Relaxed structures from a DFT study of interstitial C at the coincidence interface of B20 CoSi(001) with Ru(0001)

They can include metastable forms and reference structures, such as a clean host or a free molecule. Learned potentials proposed many of the starting structures, and made any amorphous part.

A slab (CCo60Ru60Si60, net moment 3.6 μB), relaxed in r2SCAN with the first 35 atoms held:
181
Lattice="8.7644 4.3822 0 -4.3822 8.7644 0 0 0 33.05" pbc="T T F"
Ru 1.381 4.234 12.715
Ru 6.152 5.039 12.69
Ru -1.704 7.624 12.703
Ru 2.967 8.652 12.695
Ru 4.85 10.353 12.693
Ru 2.334 11.246 12.71
Ru 2.068 1.656 12.791
Ru 4.05 3.344 12.825
Ru -1.215 5.095 12.826
Ru 0.808 6.862 12.789
Ru 5.459 7.745 12.759
Ru -0.606 2.473 12.948
Ru 0.221 9.456 12.897
Ru 3.491 5.972 13.019
Ru 4.301 12.973 13.023
Si -2.846 5.906 14.739
Co 2.367 3.61 14.833
Co 6.685 3.731 14.821
Si 1.518 5.778 14.766
Si 5.727 5.969 14.778
Co 2.265 7.986 14.801
Co -2.191 8.228 14.836
Si 1.44 10.272 14.757
Si 1.256 1.531 14.917
Co 6.71 8.083 14.86
Si 0.047 8.065 15.22
Si 0.102 3.701 15.255
Si 4.454 8.05 15.285
Si 4.497 3.641 15.475
Co 3.595 10.253 15.525
Si 4.423 12.406 15.517
Co -0.761 5.935 15.567
Co -0.76 10.262 15.617
Co 3.602 5.895 15.703
Co 7.911 5.92 15.659
C 2.307 11.22 5.509
Ru 1.783 9.634 6.442
Ru 3.962 11.506 6.425
Ru 3.487 1.844 6.52
Ru 0.947 2.721 6.542
Ru -1.698 3.596 6.518
Ru 5.548 3.669 6.457
Ru 2.993 4.472 6.521
Ru 0.351 5.342 6.525
Ru 7.685 5.422 6.521
Ru -2.273 6.233 6.511
Ru 5.017 6.224 6.525
Ru 2.412 7.091 6.511
Ru -0.237 7.971 6.509
Ru 4.503 8.802 6.517
Ru -2.858 8.873 6.521
Ru 2.899 8.574 8.541
Ru 0.255 9.479 8.529
Ru 4.933 10.35 8.537
Ru 4.36 12.982 8.55
Ru 2.019 1.569 8.597
Ru -0.614 2.453 8.576
Ru 4.047 3.331 8.558
Ru 1.438 4.208 8.587
Ru -1.193 5.064 8.567
Ru 6.124 5.083 8.566
Ru 3.47 5.951 8.587
Ru 0.857 6.832 8.56
Ru -1.784 7.707 8.563
Ru 5.537 7.699 8.565
Ru 2.317 11.205 8.576
Ru 5.601 3.591 10.643
Ru -0.216 8.008 10.64
Ru 4.455 8.858 10.633
Ru 3.858 11.544 10.645
Ru 3.606 1.857 10.704
Ru 0.911 2.723 10.719
Ru -1.679 3.59 10.724
Ru 3.012 4.499 10.729
Ru 0.329 5.382 10.676
Ru 7.728 5.367 10.736
Ru -2.268 6.212 10.655
Ru 5.011 6.237 10.691
Ru 2.411 7.104 10.715
Ru -2.857 8.845 10.722
Ru 1.803 9.722 10.655
Co 1.347 4.912 16.891
Co 5.728 4.954 16.925
Si -2.146 7.192 16.929
Co 1.349 9.297 16.874
Co 5.714 9.343 16.877
Si 2.246 11.55 16.941
Si 2.248 2.776 16.978
Si 2.22 7.156 16.966
Si 6.598 7.202 16.97
Co -3.053 9.342 16.971
Si -0.788 4.98 17.712
Si -0.777 9.35 17.741
Si 3.593 9.357 17.72
Co 0.101 2.741 17.844
Co 4.497 2.717 17.817
Si 3.605 4.976 17.787
Si 7.959 4.99 17.772
Co 0.094 7.104 17.825
Co 4.486 7.124 17.849
Co 4.467 11.489 17.806
Co 2.277 3.664 19.1
Co 6.655 3.656 19.089
Si 1.402 5.797 19.149
Co -2.095 8.038 19.09
Co 2.27 8.049 19.082
Co 6.656 8.063 19.088
Si 1.407 10.176 19.144
Si 5.786 10.19 19.133
Si 1.405 1.422 19.168
Si 5.786 5.805 19.162
Si 0.029 3.617 19.968
Si 4.422 3.608 19.963
Co -0.844 5.854 20.006
Co 3.542 5.854 20.023
Co 7.92 5.851 20.022
Si 0.037 7.995 19.965
Si 4.412 8.003 19.965
Co -0.834 10.237 20.02
Co 3.545 10.236 20.008
Si 4.42 12.373 19.955
Si 2.221 2.792 21.344
Co 1.353 4.937 21.297
Co 5.73 4.921 21.302
Si -2.153 7.173 21.34
Si 2.223 7.178 21.342
Si 6.609 7.176 21.341
Co -3.032 9.307 21.295
Co 1.354 9.319 21.297
Co 5.736 9.314 21.291
Si 2.23 11.554 21.34
Si -0.786 9.363 22.15
Co 0.078 2.749 22.211
Co 4.469 2.746 22.233
Si -0.784 4.987 22.152
Si 3.595 4.992 22.159
Si 7.98 4.985 22.157
Co 0.083 7.13 22.213
Co 4.472 7.137 22.21
Si 3.596 9.37 22.152
Co 4.472 11.515 22.211
Co 2.297 3.67 23.484
Co 6.667 3.676 23.486
Co -2.099 8.063 23.486
Co 2.288 8.054 23.49
Co 6.665 8.06 23.484
Si 1.389 1.435 23.555
Si 1.396 5.814 23.558
Si 5.774 5.812 23.557
Si 1.402 10.191 23.559
Si 5.776 10.196 23.557
Si 0.028 3.612 24.371
Si 4.411 3.614 24.382
Co -0.859 5.838 24.382
Co 3.533 5.844 24.382
Co 7.908 5.847 24.384
Si 0.029 7.987 24.373
Si 4.409 7.995 24.371
Co -0.863 10.23 24.376
Co 3.533 10.229 24.38
Si 4.408 12.38 24.372
Co 1.386 4.905 25.653
Co 5.769 4.913 25.657
Co -2.995 9.29 25.654
Co 1.385 9.291 25.655
Co 5.762 9.288 25.655
Si 2.26 2.761 25.936
Si -2.123 7.139 25.937
Si 2.257 7.143 25.92
Si 6.644 7.144 25.946
Si 2.259 11.525 25.931
Co 0.069 2.706 26.5
Co 4.45 2.698 26.504
Si 3.619 4.901 26.534
Si 8.004 4.92 26.545
Co 0.065 7.083 26.497
Co 4.445 7.084 26.499
Si -0.755 9.293 26.546
Si 3.618 9.303 26.541
Co 4.448 11.473 26.494
Si -0.756 4.915 26.55

A slab (CCo60Ru60Si60, net moment 3.8 μB), relaxed in r2SCAN with the first 35 atoms held:
181
Lattice="8.7644 4.3822 0 -4.3822 8.7644 0 0 0 33.05" pbc="T T F"
Ru 1.381 4.234 12.715
Ru 6.152 5.039 12.69
Ru -1.704 7.624 12.703
Ru 2.967 8.652 12.695
Ru 4.85 10.353 12.693
Ru 2.334 11.246 12.71
Ru 2.068 1.656 12.791
Ru 4.05 3.344 12.825
Ru -1.215 5.095 12.826
Ru 0.808 6.862 12.789
Ru 5.459 7.745 12.759
Ru -0.606 2.473 12.948
Ru 0.221 9.456 12.897
Ru 3.491 5.972 13.019
Ru 4.301 12.973 13.023
Si -2.846 5.906 14.739
Co 2.367 3.61 14.833
Co 6.685 3.731 14.821
Si 1.518 5.778 14.766
Si 5.727 5.969 14.778
Co 2.265 7.986 14.801
Co -2.191 8.228 14.836
Si 1.44 10.272 14.757
Si 1.256 1.531 14.917
Co 6.71 8.083 14.86
Si 0.047 8.065 15.22
Si 0.102 3.701 15.255
Si 4.454 8.05 15.285
Si 4.497 3.641 15.475
Co 3.595 10.253 15.525
Si 4.423 12.406 15.517
Co -0.761 5.935 15.567
Co -0.76 10.262 15.617
Co 3.602 5.895 15.703
Co 7.911 5.92 15.659
C -3.386 7.266 5.503
Ru -2.13 6.181 6.407
Ru -2.839 8.916 6.422
Ru 3.711 11.535 6.383
Ru 3.555 1.838 6.525
Ru 0.935 2.714 6.549
Ru -1.697 3.592 6.524
Ru 5.586 3.623 6.521
Ru 2.986 4.475 6.53
Ru 0.376 5.342 6.523
Ru 7.611 5.387 6.518
Ru 5.03 6.23 6.529
Ru 2.4 7.112 6.519
Ru -0.166 7.976 6.511
Ru 4.43 8.808 6.505
Ru 1.833 9.729 6.516
Ru -1.779 7.702 8.543
Ru 0.265 9.475 8.549
Ru 4.937 10.361 8.526
Ru 4.361 12.98 8.546
Ru 2.021 1.571 8.612
Ru -0.616 2.45 8.579
Ru 4.044 3.333 8.562
Ru 1.442 4.202 8.592
Ru -1.178 5.049 8.599
Ru 6.114 5.082 8.581
Ru 3.47 5.953 8.583
Ru 0.861 6.827 8.568
Ru 5.536 7.706 8.557
Ru 2.886 8.581 8.552
Ru 2.294 11.212 8.588
Ru -2.269 6.216 10.644
Ru -0.221 8.003 10.639
Ru 4.455 8.863 10.612
Ru 3.862 11.541 10.638
Ru 3.599 1.856 10.696
Ru 0.911 2.718 10.724
Ru -1.688 3.586 10.73
Ru 5.591 3.597 10.656
Ru 3.01 4.502 10.734
Ru 0.336 5.38 10.681
Ru 7.725 5.365 10.714
Ru 5.005 6.243 10.69
Ru 2.413 7.104 10.718
Ru -2.848 8.842 10.709
Ru 1.801 9.723 10.673
Co 1.347 4.912 16.892
Co 5.728 4.954 16.925
Si -2.146 7.191 16.929
Co 1.347 9.297 16.874
Co 5.712 9.343 16.877
Si 2.245 11.55 16.94
Si 2.247 2.776 16.978
Si 2.219 7.156 16.966
Si 6.597 7.201 16.971
Co -3.053 9.342 16.971
Si -0.789 4.979 17.712
Si -0.778 9.35 17.741
Si 3.591 9.357 17.72
Co 0.101 2.74 17.844
Co 4.496 2.717 17.817
Si 3.604 4.976 17.787
Si 7.958 4.99 17.772
Co 0.093 7.103 17.826
Co 4.485 7.124 17.849
Co 4.467 11.488 17.806
Co 2.276 3.664 19.1
Co 6.654 3.655 19.089
Si 1.401 5.796 19.15
Co -2.096 8.037 19.09
Co 2.269 8.049 19.082
Co 6.655 8.063 19.087
Si 1.406 10.176 19.144
Si 5.785 10.19 19.133
Si 1.405 1.422 19.168
Si 5.786 5.804 19.162
Si 0.029 3.617 19.968
Si 4.421 3.607 19.964
Co -0.845 5.854 20.006
Co 3.542 5.854 20.023
Co 7.92 5.851 20.022
Si 0.036 7.995 19.965
Si 4.411 8.003 19.965
Co -0.834 10.237 20.021
Co 3.544 10.235 20.009
Si 4.419 12.373 19.955
Si 2.22 2.792 21.344
Co 1.352 4.937 21.297
Co 5.729 4.921 21.302
Si -2.154 7.172 21.341
Si 2.222 7.178 21.342
Si 6.608 7.175 21.341
Co -3.033 9.306 21.295
Co 1.353 9.318 21.297
Co 5.735 9.314 21.292
Si 2.229 11.553 21.341
Si -0.787 9.363 22.15
Co 0.078 2.749 22.211
Co 4.468 2.746 22.233
Si -0.785 4.987 22.152
Si 3.594 4.992 22.159
Si 7.979 4.985 22.157
Co 0.082 7.13 22.214
Co 4.471 7.137 22.211
Si 3.596 9.369 22.153
Co 4.471 11.514 22.211
Co 2.296 3.67 23.484
Co 6.666 3.676 23.486
Co -2.099 8.063 23.487
Co 2.287 8.054 23.49
Co 6.664 8.06 23.484
Si 1.388 1.435 23.555
Si 1.395 5.813 23.558
Si 5.774 5.812 23.557
Si 1.402 10.191 23.559
Si 5.775 10.196 23.557
Si 0.028 3.612 24.371
Si 4.41 3.614 24.382
Co -0.859 5.838 24.382
Co 3.532 5.844 24.382
Co 7.908 5.846 24.383
Si 0.029 7.987 24.373
Si 4.408 7.995 24.371
Co -0.864 10.23 24.376
Co 3.532 10.229 24.38
Si 4.407 12.38 24.372
Co 1.385 4.905 25.653
Co 5.768 4.913 25.657
Co -2.996 9.29 25.654
Co 1.383 9.291 25.655
Co 5.761 9.288 25.655
Si 2.259 2.761 25.936
Si -2.124 7.139 25.937
Si 2.256 7.143 25.92
Si 6.643 7.143 25.946
Si 2.258 11.525 25.931
Co 0.068 2.706 26.5
Co 4.449 2.698 26.504
Si 3.618 4.901 26.535
Si 8.003 4.92 26.545
Co 0.064 7.083 26.497
Co 4.444 7.084 26.499
Si -0.756 9.292 26.547
Si 3.617 9.303 26.541
Co 4.447 11.473 26.495
Si -0.756 4.915 26.55

A slab (CCo60Ru60Si60, net moment 3.8 μB), relaxed in r2SCAN with the first 35 atoms held:
181
Lattice="8.7644 4.3822 0 -4.3822 8.7644 0 0 0 33.05" pbc="T T F"
Ru 1.381 4.234 12.715
Ru 6.152 5.039 12.69
Ru -1.704 7.624 12.703
Ru 2.967 8.652 12.695
Ru 4.85 10.353 12.693
Ru 2.334 11.246 12.71
Ru 2.068 1.656 12.791
Ru 4.05 3.344 12.825
Ru -1.215 5.095 12.826
Ru 0.808 6.862 12.789
Ru 5.459 7.745 12.759
Ru -0.606 2.473 12.948
Ru 0.221 9.456 12.897
Ru 3.491 5.972 13.019
Ru 4.301 12.973 13.023
Si -2.846 5.906 14.739
Co 2.367 3.61 14.833
Co 6.685 3.731 14.821
Si 1.518 5.778 14.766
Si 5.727 5.969 14.778
Co 2.265 7.986 14.801
Co -2.191 8.228 14.836
Si 1.44 10.272 14.757
Si 1.256 1.531 14.917
Co 6.71 8.083 14.86
Si 0.047 8.065 15.22
Si 0.102 3.701 15.255
Si 4.454 8.05 15.285
Si 4.497 3.641 15.475
Co 3.595 10.253 15.525
Si 4.423 12.406 15.517
Co -0.761 5.935 15.567
Co -0.76 10.262 15.617
Co 3.602 5.895 15.703
Co 7.911 5.92 15.659
C 0.399 1.1 5.51
Ru 0.948 2.767 6.44
Ru 7.504 5.416 6.407
Ru -2.704 8.825 6.418
Ru 3.622 1.851 6.513
Ru -1.736 3.629 6.514
Ru 5.619 3.607 6.54
Ru 2.976 4.468 6.535
Ru 0.35 5.338 6.536
Ru -2.273 6.235 6.528
Ru 5.001 6.242 6.515
Ru 2.4 7.101 6.518
Ru -0.199 7.976 6.507
Ru 4.445 8.864 6.521
Ru 1.823 9.75 6.513
Ru 3.847 11.455 6.484
Ru 0.266 9.47 8.548
Ru 4.933 10.367 8.538
Ru 2.026 1.568 8.574
Ru -0.624 2.452 8.557
Ru 4.048 3.337 8.567
Ru 1.441 4.205 8.607
Ru -1.203 5.065 8.575
Ru 6.096 5.086 8.613
Ru 3.465 5.954 8.583
Ru 0.86 6.831 8.57
Ru -1.76 7.693 8.598
Ru 5.53 7.699 8.562
Ru 2.883 8.576 8.556
Ru 2.322 11.22 8.555
Ru 4.368 12.991 8.553
Ru 4.454 8.861 10.616
Ru 3.863 11.547 10.648
Ru 3.595 1.86 10.683
Ru 0.914 2.718 10.705
Ru -1.682 3.588 10.718
Ru 5.597 3.585 10.66
Ru 3.011 4.502 10.741
Ru 0.326 5.378 10.682
Ru 7.721 5.373 10.701
Ru -2.275 6.208 10.669
Ru 4.999 6.246 10.699
Ru 2.413 7.102 10.722
Ru -0.205 8.01 10.653
Ru -2.848 8.853 10.701
Ru 1.803 9.731 10.663
Co 1.347 4.912 16.892
Co 5.728 4.954 16.924
Si -2.146 7.191 16.929
Co 1.348 9.297 16.874
Co 5.713 9.343 16.877
Si 2.245 11.55 16.94
Si 2.248 2.777 16.978
Si 2.219 7.156 16.966
Si 6.598 7.202 16.97
Co -3.052 9.342 16.971
Si -0.788 4.98 17.712
Si -0.777 9.35 17.741
Si 3.592 9.357 17.72
Co 0.101 2.74 17.844
Co 4.496 2.717 17.818
Si 3.604 4.976 17.787
Si 7.959 4.989 17.772
Co 0.093 7.103 17.826
Co 4.486 7.124 17.849
Co 4.467 11.488 17.805
Co 2.276 3.664 19.1
Co 6.655 3.655 19.089
Si 1.402 5.797 19.15
Co -2.096 8.037 19.09
Co 2.269 8.049 19.083
Co 6.656 8.063 19.087
Si 1.407 10.176 19.144
Si 5.786 10.19 19.133
Si 1.405 1.422 19.168
Si 5.786 5.804 19.162
Si 0.029 3.617 19.968
Si 4.421 3.607 19.963
Co -0.844 5.854 20.006
Co 3.542 5.854 20.023
Co 7.92 5.851 20.022
Si 0.036 7.995 19.965
Si 4.411 8.003 19.965
Co -0.834 10.237 20.021
Co 3.545 10.235 20.008
Si 4.42 12.373 19.955
Si 2.22 2.792 21.344
Co 1.352 4.937 21.297
Co 5.729 4.921 21.301
Si -2.153 7.172 21.34
Si 2.223 7.178 21.342
Si 6.608 7.175 21.341
Co -3.032 9.306 21.295
Co 1.354 9.318 21.297
Co 5.736 9.314 21.291
Si 2.229 11.553 21.34
Si -0.787 9.363 22.15
Co 0.078 2.749 22.211
Co 4.469 2.746 22.232
Si -0.784 4.987 22.152
Si 3.595 4.992 22.159
Si 7.979 4.985 22.157
Co 0.083 7.13 22.213
Co 4.471 7.137 22.21
Si 3.596 9.369 22.152
Co 4.471 11.514 22.211
Co 2.297 3.67 23.484
Co 6.666 3.676 23.486
Co -2.099 8.063 23.486
Co 2.287 8.054 23.49
Co 6.665 8.059 23.484
Si 1.388 1.435 23.555
Si 1.396 5.813 23.558
Si 5.774 5.812 23.557
Si 1.402 10.191 23.559
Si 5.776 10.196 23.557
Si 0.028 3.612 24.371
Si 4.411 3.614 24.382
Co -0.859 5.838 24.382
Co 3.533 5.844 24.382
Co 7.908 5.846 24.384
Si 0.029 7.987 24.373
Si 4.409 7.995 24.371
Co -0.863 10.23 24.375
Co 3.532 10.229 24.38
Si 4.408 12.38 24.371
Co 1.385 4.904 25.653
Co 5.768 4.913 25.657
Co -2.996 9.29 25.653
Co 1.384 9.291 25.655
Co 5.761 9.288 25.655
Si 2.26 2.76 25.936
Si -2.123 7.139 25.936
Si 2.257 7.143 25.92
Si 6.643 7.143 25.946
Si 2.259 11.525 25.93
Co 0.068 2.706 26.5
Co 4.449 2.698 26.504
Si 3.619 4.901 26.534
Si 8.004 4.92 26.545
Co 0.065 7.083 26.497
Co 4.444 7.084 26.499
Si -0.756 9.292 26.546
Si 3.618 9.302 26.541
Co 4.448 11.473 26.494
Si -0.756 4.915 26.55

A slab (CCo60Ru60Si60, net moment 1.8 μB), relaxed in r2SCAN with the first 35 atoms held:
181
Lattice="8.7644 4.3822 0 -4.3822 8.7644 0 0 0 33.05" pbc="T T F"
Ru 1.381 4.234 12.715
Ru 6.152 5.039 12.69
Ru -1.704 7.624 12.703
Ru 2.967 8.652 12.695
Ru 4.85 10.353 12.693
Ru 2.334 11.246 12.71
Ru 2.068 1.656 12.791
Ru 4.05 3.344 12.825
Ru -1.215 5.095 12.826
Ru 0.808 6.862 12.789
Ru 5.459 7.745 12.759
Ru -0.606 2.473 12.948
Ru 0.221 9.456 12.897
Ru 3.491 5.972 13.019
Ru 4.301 12.973 13.023
Si -2.846 5.906 14.739
Co 2.367 3.61 14.833
Co 6.685 3.731 14.821
Si 1.518 5.778 14.766
Si 5.727 5.969 14.778
Co 2.265 7.986 14.801
Co -2.191 8.228 14.836
Si 1.44 10.272 14.757
Si 1.256 1.531 14.917
Co 6.71 8.083 14.86
Si 0.047 8.065 15.22
Si 0.102 3.701 15.255
Si 4.454 8.05 15.285
Si 4.497 3.641 15.475
Co 3.595 10.253 15.525
Si 4.423 12.406 15.517
Co -0.761 5.935 15.567
Co -0.76 10.262 15.617
Co 3.602 5.895 15.703
Co 7.911 5.92 15.659
Ru 3.56 1.848 6.515
Ru 0.938 2.722 6.538
Ru -1.685 3.59 6.514
Ru 5.607 3.609 6.527
Ru 2.986 4.475 6.525
Ru 0.352 5.345 6.526
Ru 7.66 5.352 6.518
Ru -2.261 6.231 6.516
Ru 5.024 6.222 6.523
Ru 2.401 7.101 6.514
Ru -0.224 7.974 6.513
Ru -2.86 8.87 6.523
Ru 4.44 8.851 6.514
Ru 1.824 9.736 6.506
Ru 3.861 11.489 6.497
Ru 0.264 9.476 8.542
Ru 4.935 10.357 8.539
Ru 2.021 1.57 8.588
Ru -0.616 2.453 8.569
Ru 4.048 3.336 8.559
Ru 1.441 4.206 8.585
Ru -1.198 5.064 8.564
Ru 6.119 5.086 8.575
Ru 3.471 5.956 8.578
Ru 0.857 6.834 8.563
Ru -1.781 7.71 8.556
Ru 5.536 7.702 8.555
Ru 2.885 8.577 8.551
Ru 2.316 11.214 8.555
Ru 4.367 12.985 8.56
Ru 5.598 3.591 10.648
Ru -0.217 8.007 10.644
Ru 4.456 8.858 10.617
Ru 3.862 11.544 10.65
Ru 3.6 1.861 10.687
Ru 0.913 2.722 10.715
Ru -1.683 3.592 10.719
Ru 3.012 4.502 10.732
Ru 0.328 5.379 10.673
Ru 7.723 5.372 10.716
Ru -2.267 6.214 10.656
Ru 5.006 6.242 10.69
Ru 2.413 7.102 10.719
Ru -2.85 8.847 10.721
Ru 1.802 9.728 10.663
Co 1.346 4.91 16.891
Co 5.728 4.955 16.925
Si -2.146 7.192 16.929
Co 1.351 9.299 16.873
Co 5.712 9.343 16.879
Si 2.245 11.55 16.941
Si 2.25 2.776 16.978
Si 2.219 7.157 16.966
Si 6.596 7.201 16.969
Co -3.053 9.343 16.97
Si -0.788 4.983 17.712
Si -0.775 9.349 17.741
Si 3.591 9.358 17.722
Co 0.1 2.74 17.843
Co 4.498 2.718 17.819
Si 3.605 4.974 17.787
Si 7.958 4.989 17.772
Co 0.094 7.106 17.821
Co 4.467 11.49 17.805
Co 4.485 7.124 17.85
Co 2.278 3.664 19.099
Co 6.656 3.655 19.091
Si 1.401 5.798 19.147
Co -2.098 8.039 19.091
Co 2.271 8.048 19.084
Co 6.654 8.064 19.084
Si 1.408 10.175 19.146
Si 5.784 10.192 19.135
Si 1.406 1.422 19.167
Si 5.784 5.804 19.162
Si 0.028 3.618 19.964
Si 4.424 3.603 19.97
Co -0.843 5.854 20.003
Co 3.539 5.851 20.023
Co 7.919 5.856 20.019
Si 0.037 7.993 19.965
Si 4.408 8.004 19.969
Co -0.833 10.231 20.015
Co 3.545 10.237 20.011
Si 4.419 12.374 19.957
Si 2.229 2.788 21.342
Co 1.351 4.93 21.289
Co 5.737 4.929 21.298
Si -2.153 7.175 21.338
Si 2.226 7.177 21.348
Si 6.6 7.179 21.339
Co -3.032 9.311 21.296
Co 1.361 9.313 21.294
Co 5.73 9.321 21.291
Si 2.228 11.552 21.348
Si -0.794 4.986 22.142
Co 4.476 2.733 22.215
Co 0.074 2.752 22.202
Si 3.6 4.975 22.151
Si 7.972 4.986 22.154
Co 0.083 7.126 22.216
Co 4.468 7.138 22.209
Si -0.774 9.364 22.15
Si 3.591 9.372 22.166
Co 4.468 11.518 22.214
Si 1.406 1.451 23.543
Co 2.288 3.657 23.475
Co 6.663 3.668 23.501
Si 1.391 5.781 23.529
Si 5.773 5.817 23.547
Co 2.284 8.05 23.504
Co -2.09 8.071 23.48
Co 6.655 8.065 23.482
Si 1.409 10.185 23.589
Si 5.776 10.203 23.55
Si 4.407 12.411 24.348
Si 0.013 3.605 24.354
Si 4.411 3.603 24.362
Co -0.858 5.84 24.376
Co 3.54 5.832 24.36
Co 7.894 5.863 24.37
Si 0.042 7.995 24.376
Si 4.405 8.005 24.384
Co -0.827 10.203 24.391
Co 3.539 10.252 24.424
Co -3.005 9.322 25.628
Co 1.354 4.87 25.655
Co 5.745 4.932 25.655
Co 5.775 9.314 25.655
Si 2.168 6.951 25.807
Co 1.427 9.208 25.759
Si 2.259 2.745 25.931
Si -2.112 7.189 25.877
Si 6.602 7.146 25.975
Si 2.281 11.58 25.956
Co 0.051 2.717 26.485
Co 4.46 2.69 26.487
Si -0.786 4.9 26.548
Si 3.606 4.858 26.525
Si 7.985 4.974 26.537
Co 0.026 7.087 26.51
Co 4.382 7.089 26.529
Co 4.494 11.613 26.504
Si -0.794 9.307 26.56
Si 3.827 9.561 26.731
C 2.703 8.21 26.997

A slab (CCo60Ru60Si60, net moment 2.3 μB), relaxed in r2SCAN with the first 35 atoms held:
181
Lattice="8.7644 4.3822 0 -4.3822 8.7644 0 0 0 33.05" pbc="T T F"
Ru 1.381 4.234 12.715
Ru 6.152 5.039 12.69
Ru -1.704 7.624 12.703
Ru 2.967 8.652 12.695
Ru 4.85 10.353 12.693
Ru 2.334 11.246 12.71
Ru 2.068 1.656 12.791
Ru 4.05 3.344 12.825
Ru -1.215 5.095 12.826
Ru 0.808 6.862 12.789
Ru 5.459 7.745 12.759
Ru -0.606 2.473 12.948
Ru 0.221 9.456 12.897
Ru 3.491 5.972 13.019
Ru 4.301 12.973 13.023
Si -2.846 5.906 14.739
Co 2.367 3.61 14.833
Co 6.685 3.731 14.821
Si 1.518 5.778 14.766
Si 5.727 5.969 14.778
Co 2.265 7.986 14.801
Co -2.191 8.228 14.836
Si 1.44 10.272 14.757
Si 1.256 1.531 14.917
Co 6.71 8.083 14.86
Si 0.047 8.065 15.22
Si 0.102 3.701 15.255
Si 4.454 8.05 15.285
Si 4.497 3.641 15.475
Co 3.595 10.253 15.525
Si 4.423 12.406 15.517
Co -0.761 5.935 15.567
Co -0.76 10.262 15.617
Co 3.602 5.895 15.703
Co 7.911 5.92 15.659
Ru 3.56 1.848 6.515
Ru 0.938 2.722 6.538
Ru -1.685 3.59 6.514
Ru 5.607 3.609 6.527
Ru 2.986 4.475 6.525
Ru 0.352 5.346 6.526
Ru 7.66 5.352 6.518
Ru -2.261 6.231 6.516
Ru 5.024 6.222 6.523
Ru 2.401 7.101 6.514
Ru -0.224 7.974 6.513
Ru -2.86 8.87 6.523
Ru 4.44 8.851 6.514
Ru 1.824 9.736 6.506
Ru 3.861 11.489 6.497
Ru 0.264 9.476 8.542
Ru 4.935 10.357 8.539
Ru 2.021 1.57 8.588
Ru -0.616 2.453 8.569
Ru 4.048 3.336 8.559
Ru 1.441 4.206 8.585
Ru -1.198 5.064 8.564
Ru 6.119 5.086 8.575
Ru 3.47 5.956 8.578
Ru 0.857 6.834 8.563
Ru -1.781 7.71 8.556
Ru 5.536 7.702 8.555
Ru 2.885 8.577 8.551
Ru 2.316 11.214 8.555
Ru 4.367 12.985 8.56
Ru 5.598 3.591 10.648
Ru -0.217 8.007 10.644
Ru 4.456 8.858 10.617
Ru 3.862 11.544 10.65
Ru 3.6 1.861 10.687
Ru 0.913 2.722 10.715
Ru -1.683 3.592 10.719
Ru 3.012 4.502 10.732
Ru 0.328 5.379 10.673
Ru 7.723 5.372 10.716
Ru -2.267 6.214 10.656
Ru 5.006 6.242 10.69
Ru 2.413 7.102 10.719
Ru -2.85 8.847 10.721
Ru 1.802 9.728 10.663
Co 1.347 4.912 16.892
Co 5.728 4.955 16.925
Si -2.146 7.192 16.929
Co 1.35 9.298 16.874
Co 5.711 9.342 16.879
Si 2.245 11.55 16.941
Si 2.249 2.776 16.977
Si 2.219 7.157 16.966
Si 6.598 7.201 16.97
Co -3.052 9.342 16.971
Si -0.788 4.982 17.712
Si -0.776 9.349 17.741
Si 3.59 9.358 17.722
Co 0.101 2.74 17.842
Co 4.498 2.717 17.819
Si 3.605 4.975 17.786
Si 7.959 4.989 17.771
Co 0.093 7.105 17.825
Co 4.485 7.124 17.85
Co 4.466 11.487 17.806
Co 2.277 3.664 19.098
Co 6.657 3.654 19.091
Si 1.402 5.799 19.148
Co -2.097 8.036 19.092
Co 2.271 8.05 19.085
Co 6.655 8.064 19.085
Si 1.409 10.176 19.147
Si 5.785 10.19 19.136
Si 1.405 1.421 19.166
Si 5.786 5.804 19.161
Si 0.029 3.618 19.965
Si 4.422 3.607 19.965
Co -0.846 5.855 20.006
Co 3.54 5.857 20.022
Co 7.922 5.851 20.017
Si 0.038 7.996 19.966
Si 4.409 8.004 19.968
Co -0.832 10.234 20.016
Co 3.547 10.236 20.019
Si 4.42 12.37 19.958
Si 2.22 2.789 21.335
Co 1.353 4.939 21.291
Co 5.735 4.927 21.294
Si -2.155 7.17 21.344
Si 2.227 7.183 21.348
Si 6.608 7.175 21.336
Co -3.032 9.305 21.292
Co 1.359 9.32 21.303
Co 5.731 9.311 21.296
Si 2.228 11.554 21.346
Si -0.779 4.99 22.148
Si 3.595 4.988 22.15
Si -0.787 9.363 22.148
Co 0.078 2.748 22.201
Co 4.464 2.741 22.223
Si 7.975 4.981 22.152
Co 0.086 7.134 22.214
Co 4.473 7.141 22.22
Si 3.6 9.37 22.179
Co 4.468 11.503 22.225
Si 1.39 1.431 23.544
Co 2.285 3.659 23.469
Co 6.662 3.674 23.499
Si 5.781 5.822 23.54
Co -2.091 8.055 23.489
Co 2.297 8.062 23.505
Co 6.67 8.066 23.471
Si 1.403 5.817 23.552
Si 1.409 10.199 23.56
Si 5.777 10.19 23.568
Si 0.029 3.621 24.361
Si 4.391 3.625 24.358
Co -0.845 5.845 24.374
Co 3.531 5.825 24.35
Co 7.919 5.86 24.366
Si 0.037 7.985 24.371
Si 4.4 7.98 24.423
Co -0.867 10.235 24.375
Si 4.42 12.388 24.354
Co 3.56 10.207 24.467
Co 1.395 4.909 25.645
Co -3.001 9.285 25.648
Co 5.75 4.956 25.652
Co 1.334 9.342 25.663
Co 5.833 9.271 25.658
Si 2.203 11.714 25.809
Si 2.249 2.758 25.909
Si 2.3 7.149 25.929
Si 6.672 7.129 25.947
Si -2.107 7.138 25.961
Co 0.084 2.727 26.499
Co 4.413 2.711 26.479
Si 3.587 4.901 26.528
Si 8.013 4.974 26.547
Co 4.483 6.997 26.48
Co 0.086 7.092 26.491
Si -0.788 9.286 26.542
C 2.901 10.196 26.497
Co 4.445 11.484 26.474
Si -0.729 4.932 26.555
Si 4.122 9.027 27.06
